Relaxed structures from a DFT study of the etch step COF2(g) → COF (on 1 O and 1 Zr) + F (on 1 Zr) (COF2 breaking its C-F bond) on bare monoclinic ZrO2(-111)

They can include metastable forms, forms that only their symmetry keeps from distorting, and reference structures, such as a clean host or a free molecule. Many lattices were held, and may come from another functional. Learned potentials proposed many of the starting structures, and made any amorphous part.

A slab (1 C, 2 F, 73 O and 36 Zr atoms), relaxed in r2SCAN+rVV10 with the first 36 atoms held:
112
Lattice="11.9703 0 0 -4.9808 11.1149 0 0 0 25" pbc="T T F"
O 8.003 3.232 6
O 2.352 6.937 6
O -3.298 10.642 6
O 10.682 0.442 6.446
O 5.031 4.147 6.446
O -0.619 7.852 6.446
O 4.436 0.532 6.537
O -1.214 4.237 6.537
O 5.106 7.942 6.537
O 8.232 0.659 6.927
Zr 9.528 2.347 6.899
O 2.582 4.364 6.927
Zr 3.877 6.052 6.899
O -3.069 8.069 6.927
Zr -1.773 9.757 6.899
O 1.8 2.027 7.142
O 8.12 5.732 7.142
O 2.47 9.437 7.142
Zr 3.832 2.599 7.155
Zr -1.819 6.304 7.155
Zr 4.501 10.009 7.155
Zr 6.307 0.128 7.431
Zr 0.589 0.353 7.428
Zr 0.657 3.833 7.431
Zr 6.909 4.058 7.428
Zr 6.976 7.538 7.431
Zr 1.258 7.763 7.428
O 5.876 2.143 7.948
O 0.226 5.848 7.948
O 6.546 9.553 7.948
O -0.562 2.257 8.149
O 5.758 5.962 8.149
O 0.108 9.667 8.149
O 8.593 3.098 8.498
O 2.943 6.803 8.498
O -2.708 10.508 8.498
O 3.762 2.915 9.137
O -1.878 6.655 9.141
O 4.442 10.358 9.14
O 6.685 0.204 9.526
O 1.034 3.922 9.507
O 7.363 7.619 9.516
O 0.243 0.299 9.735
O 6.562 4.001 9.734
O 0.915 7.725 9.741
Zr 6.209 9.48 10.048
Zr 5.551 2.067 10.06
Zr -0.118 5.775 10.05
O -1.407 4.181 10.224
O 4.935 7.875 10.227
O 4.269 0.461 10.311
Zr -0.272 2.294 10.282
Zr 6.047 5.987 10.292
Zr 0.381 9.705 10.36
Zr 8.604 3.588 10.537
O 4.075 5.433 10.546
Zr 2.972 7.288 10.476
Zr -2.689 11.007 10.518
O 9.745 1.723 10.59
O -1.579 9.134 10.589
Zr 2.791 3.839 10.746
Zr 8.456 0.154 10.759
Zr -2.856 7.525 10.765
O 1.781 1.882 11.067
O 8.099 5.577 11.074
O 2.476 9.29 11.068
O 7.297 1.968 11.312
O 1.645 5.701 11.287
O -4 9.39 11.304
O 4.58 3.03 11.626
O -1.067 6.684 11.668
O 5.241 10.36 11.66
O -0.25 2.82 12.29
O 6.033 6.398 12.336
O 0.412 9.987 12.447
O 3.253 7.346 12.622
O 8.843 3.608 12.695
O -2.396 11.048 12.698
O 8.106 0.009 12.85
O 2.455 3.782 12.825
O -3.227 7.413 12.845
Zr 2.212 9.135 13.209
Zr 1.394 1.858 13.367
Zr 7.748 5.486 13.39
Zr 2.023 5.769 13.386
Zr -3.628 9.428 13.384
Zr 7.65 1.993 13.485
O 0.233 0.143 13.645
O 5.63 1.444 13.623
Zr 4.501 3.297 13.615
Zr 5.201 10.706 13.644
Zr -1.139 7.002 13.655
O 6.54 3.791 13.81
O 0.108 5.242 13.839
O 0.949 7.598 13.81
Zr -1.21 3.542 13.892
Zr 5.148 7.213 13.942
O 6.435 8.913 13.889
Zr -0.7 11.029 13.979
O 9.677 1.624 14.151
O -1.747 8.985 14.202
O 3.253 1.839 14.299
O -2.336 5.443 14.348
O 3.889 5.387 14.273
O 3.987 9.126 14.347
O 0.323 2.683 14.797
O 6.672 6.348 14.823
O 1.406 10.216 14.977
O 7.454 0.999 15.547
C 1.951 11.026 15.784
F -0.889 10.997 15.906
F 1.956 10.623 17.044

A slab (1 C, 2 F, 73 O and 36 Zr atoms), relaxed in r2SCAN+rVV10 with the first 36 atoms held:
112
Lattice="11.9703 0 0 -4.9808 11.1149 0 0 0 25" pbc="T T F"
O 8.003 3.232 6
O 2.352 6.937 6
O -3.298 10.642 6
O 10.682 0.442 6.446
O 5.031 4.147 6.446
O -0.619 7.852 6.446
O 4.436 0.532 6.537
O -1.214 4.237 6.537
O 5.106 7.942 6.537
O 8.232 0.659 6.927
Zr 9.528 2.347 6.899
O 2.582 4.364 6.927
Zr 3.877 6.052 6.899
O -3.069 8.069 6.927
Zr -1.773 9.757 6.899
O 1.8 2.027 7.142
O 8.12 5.732 7.142
O 2.47 9.437 7.142
Zr 3.832 2.599 7.155
Zr -1.819 6.304 7.155
Zr 4.501 10.009 7.155
Zr 6.307 0.128 7.431
Zr 0.589 0.353 7.428
Zr 0.657 3.833 7.431
Zr 6.909 4.058 7.428
Zr 6.976 7.538 7.431
Zr 1.258 7.763 7.428
O 5.876 2.143 7.948
O 0.226 5.848 7.948
O 6.546 9.553 7.948
O -0.562 2.257 8.149
O 5.758 5.962 8.149
O 0.108 9.667 8.149
O 8.593 3.098 8.498
O 2.943 6.803 8.498
O -2.708 10.508 8.498
O 3.777 2.969 9.142
O -1.869 6.678 9.131
O 4.451 10.377 9.138
O 6.697 0.221 9.509
O 1.048 3.921 9.513
O 7.359 7.629 9.51
O 0.246 0.309 9.738
O 6.559 4.01 9.739
O 0.911 7.712 9.742
Zr 6.211 9.481 10.05
Zr 5.538 2.072 10.05
Zr -0.103 5.773 10.054
O 4.245 0.473 10.169
O -1.402 4.173 10.169
O 4.914 7.885 10.196
Zr -0.277 2.299 10.29
Zr 6.039 6.002 10.292
Zr 0.393 9.707 10.288
Zr 8.618 3.617 10.517
Zr 2.963 7.304 10.522
Zr -2.68 11.026 10.519
O 9.746 1.728 10.62
O 4.093 5.43 10.619
O -1.546 9.133 10.641
Zr -2.854 7.535 10.747
Zr 8.453 0.138 10.75
Zr 2.794 3.838 10.773
O 1.779 1.897 11.084
O 8.093 5.603 11.065
O 2.456 9.305 11.059
O 7.299 1.985 11.298
O 1.652 5.681 11.306
O -3.999 9.399 11.293
O -1.145 6.58 11.65
O 4.555 2.926 11.68
O 5.235 10.35 11.668
O -0.233 2.864 12.306
O 6.088 6.548 12.309
O 0.467 10.332 12.287
O 8.917 3.654 12.653
O 3.276 7.365 12.68
O -2.368 11.062 12.66
O 8.127 0.062 12.854
O 2.461 3.785 12.88
O -3.182 7.479 12.856
O 0.828 7.631 13.323
Zr 2.133 9.255 13.308
Zr 1.447 1.866 13.382
Zr 7.694 2.074 13.377
Zr 7.768 5.556 13.371
Zr 2.044 5.803 13.42
Zr -3.607 9.492 13.37
O 0.233 0.192 13.628
O 6.552 3.878 13.626
Zr -1.141 7.037 13.619
Zr 5.191 10.729 13.649
Zr 4.522 3.317 13.661
Zr -1.175 3.585 13.909
Zr 5.153 7.269 13.918
O 6.45 8.972 13.923
Zr -0.497 10.968 13.9
O 5.797 1.534 13.974
O 0.134 5.307 13.97
O 3.976 5.346 14.232
O 9.569 1.682 14.269
O -2.332 5.462 14.349
O -1.737 9.086 14.267
O 3.992 9.187 14.348
O 3.322 1.755 14.36
O 0.344 2.685 14.809
O 6.68 6.372 14.81
O 0.992 9.947 14.802
O 2.152 7.069 15.658
F 0.049 7.549 16.18
C 1.351 7.69 16.283
F 1.624 8.5 17.25

A slab (1 C, 2 F, 73 O and 36 Zr atoms), relaxed in r2SCAN+rVV10 with the first 36 atoms held:
112
Lattice="11.9703 0 0 -4.9808 11.1149 0 0 0 25" pbc="T T F"
O 8.003 3.232 6
O 2.352 6.937 6
O -3.298 10.642 6
O 10.682 0.442 6.446
O 5.031 4.147 6.446
O -0.619 7.852 6.446
O 4.436 0.532 6.537
O -1.214 4.237 6.537
O 5.106 7.942 6.537
O 8.232 0.659 6.927
Zr 9.528 2.347 6.899
O 2.582 4.364 6.927
Zr 3.877 6.052 6.899
O -3.069 8.069 6.927
Zr -1.773 9.757 6.899
O 1.8 2.027 7.142
O 8.12 5.732 7.142
O 2.47 9.437 7.142
Zr 3.832 2.599 7.155
Zr -1.819 6.304 7.155
Zr 4.501 10.009 7.155
Zr 6.307 0.128 7.431
Zr 0.589 0.353 7.428
Zr 0.657 3.833 7.431
Zr 6.909 4.058 7.428
Zr 6.976 7.538 7.431
Zr 1.258 7.763 7.428
O 5.876 2.143 7.948
O 0.226 5.848 7.948
O 6.546 9.553 7.948
O -0.562 2.257 8.149
O 5.758 5.962 8.149
O 0.108 9.667 8.149
O 8.593 3.098 8.498
O 2.943 6.803 8.498
O -2.708 10.508 8.498
O 3.773 2.959 9.143
O -1.874 6.66 9.141
O 4.448 10.371 9.139
O 6.691 0.217 9.512
O 1.046 3.92 9.514
O 7.363 7.626 9.511
O 0.244 0.304 9.74
O 6.561 4.009 9.739
O 0.911 7.71 9.741
Zr 6.213 9.478 10.05
Zr 5.534 2.073 10.058
Zr -0.106 5.771 10.05
O 4.248 0.47 10.203
O -1.4 4.178 10.2
O 4.919 7.884 10.196
Zr -0.276 2.295 10.291
Zr 6.039 5.997 10.29
Zr 0.394 9.703 10.288
Zr 8.615 3.609 10.519
Zr 2.966 7.315 10.517
Zr -2.684 11.016 10.52
O 9.743 1.724 10.611
O 4.088 5.431 10.613
O -1.563 9.13 10.605
Zr 8.45 0.127 10.756
Zr 2.808 3.824 10.777
Zr -2.852 7.534 10.76
O 1.776 1.894 11.084
O 8.094 5.598 11.075
O 2.447 9.308 11.065
O 7.301 1.979 11.295
O 1.647 5.677 11.303
O -4.007 9.384 11.299
O 4.56 2.935 11.68
O -1.088 6.641 11.675
O 5.232 10.348 11.673
O -0.25 2.816 12.315
O 6.067 6.526 12.31
O 0.415 10.207 12.31
O 8.907 3.644 12.66
O 3.244 7.366 12.651
O -2.402 11.044 12.655
O 8.115 0.055 12.86
O 2.48 3.761 12.893
O -3.188 7.462 12.865
Zr 1.431 1.841 13.379
Zr 7.681 2.07 13.373
Zr 7.744 5.551 13.38
Zr 2.026 5.786 13.379
Zr 2.101 9.259 13.376
Zr -3.619 9.475 13.38
O 6.536 3.874 13.624
O 0.217 0.172 13.655
Zr 4.513 3.291 13.703
Zr -1.147 7.004 13.658
O 0.883 7.585 13.663
Zr 5.178 10.716 13.655
O 5.755 1.532 13.874
Zr -1.191 3.554 13.914
O 0.107 5.249 13.917
Zr 5.121 7.267 13.906
O 6.431 8.957 13.914
Zr -0.524 10.957 13.908
O 9.552 1.667 14.279
O 3.878 5.429 14.297
O -1.752 9.073 14.284
O 3.294 1.717 14.368
O -2.35 5.455 14.368
O 3.976 9.166 14.367
O 0.337 2.665 14.816
O 6.638 6.361 14.812
O 1.005 10.078 14.811
O 4.871 3.433 16.108
F 2.77 3.913 16.623
C 4.033 3.755 16.883
F 4.253 3.995 18.143

A slab (1 C, 2 F, 73 O and 36 Zr atoms), relaxed in r2SCAN+rVV10 with the first 36 atoms held:
112
Lattice="11.9703 0 0 -4.9808 11.1149 0 0 0 25" pbc="T T F"
O 8.003 3.232 6
O 2.352 6.937 6
O -3.298 10.642 6
O 10.682 0.442 6.446
O 5.031 4.147 6.446
O -0.619 7.852 6.446
O 4.436 0.532 6.537
O -1.214 4.237 6.537
O 5.106 7.942 6.537
O 8.232 0.659 6.927
Zr 9.528 2.347 6.899
O 2.582 4.364 6.927
Zr 3.877 6.052 6.899
O -3.069 8.069 6.927
Zr -1.773 9.757 6.899
O 1.8 2.027 7.142
O 8.12 5.732 7.142
O 2.47 9.437 7.142
Zr 3.832 2.599 7.155
Zr -1.819 6.304 7.155
Zr 4.501 10.009 7.155
Zr 6.307 0.128 7.431
Zr 0.589 0.353 7.428
Zr 0.657 3.833 7.431
Zr 6.909 4.058 7.428
Zr 6.976 7.538 7.431
Zr 1.258 7.763 7.428
O 5.876 2.143 7.948
O 0.226 5.848 7.948
O 6.546 9.553 7.948
O -0.562 2.257 8.149
O 5.758 5.962 8.149
O 0.108 9.667 8.149
O 8.593 3.098 8.498
O 2.943 6.803 8.498
O -2.708 10.508 8.498
O 3.773 2.957 9.144
O -1.873 6.658 9.14
O 4.448 10.369 9.139
O 6.691 0.217 9.512
O 1.045 3.919 9.514
O 7.363 7.626 9.511
O 0.243 0.302 9.739
O 6.56 4.007 9.74
O 0.911 7.709 9.74
Zr 5.534 2.074 10.06
Zr -0.106 5.77 10.051
Zr 6.212 9.478 10.05
O 4.251 0.47 10.21
O -1.4 4.176 10.205
O 4.919 7.883 10.197
Zr -0.277 2.293 10.289
Zr 6.04 5.996 10.291
Zr 0.395 9.702 10.287
Zr 8.615 3.606 10.519
Zr 2.968 7.313 10.516
Zr -2.683 11.015 10.52
O 9.74 1.722 10.606
O 4.088 5.429 10.61
O -1.563 9.131 10.602
Zr 8.45 0.126 10.756
Zr 2.808 3.823 10.778
Zr -2.85 7.534 10.759
O 1.775 1.892 11.08
O 8.098 5.596 11.072
O 2.45 9.306 11.062
O 7.298 1.977 11.297
O 1.648 5.675 11.304
O -4.005 9.385 11.3
O 4.561 2.942 11.688
O -1.085 6.645 11.673
O 5.232 10.348 11.672
O -0.258 2.801 12.315
O 6.071 6.522 12.307
O 0.414 10.189 12.311
O 8.902 3.639 12.662
O 3.242 7.365 12.652
O -2.399 11.048 12.657
O 8.111 0.05 12.859
O 2.473 3.749 12.893
O -3.184 7.461 12.863
Zr 1.421 1.837 13.374
Zr 7.675 2.065 13.376
Zr 7.75 5.55 13.376
Zr 2.03 5.78 13.378
Zr 2.109 9.248 13.372
Zr -3.617 9.474 13.38
O 6.534 3.874 13.633
O 0.216 0.168 13.655
Zr 4.516 3.313 13.707
Zr -1.143 6.999 13.657
O 0.889 7.575 13.673
Zr 5.176 10.712 13.656
O 5.743 1.529 13.87
Zr -1.194 3.551 13.914
O 0.105 5.238 13.895
Zr 5.13 7.259 13.91
O 6.433 8.953 13.907
Zr -0.514 10.941 13.91
O 9.547 1.66 14.278
O 3.903 5.409 14.254
O -1.748 9.07 14.283
O 3.279 1.709 14.398
O -2.345 5.452 14.366
O 3.981 9.161 14.364
O 0.334 2.66 14.814
O 6.655 6.367 14.806
O 1.014 10.069 14.808
O 4.671 3.223 16.147
C 3.98 2.338 16.549
F 4.4 1.116 16.789
F 2.775 2.475 17.012
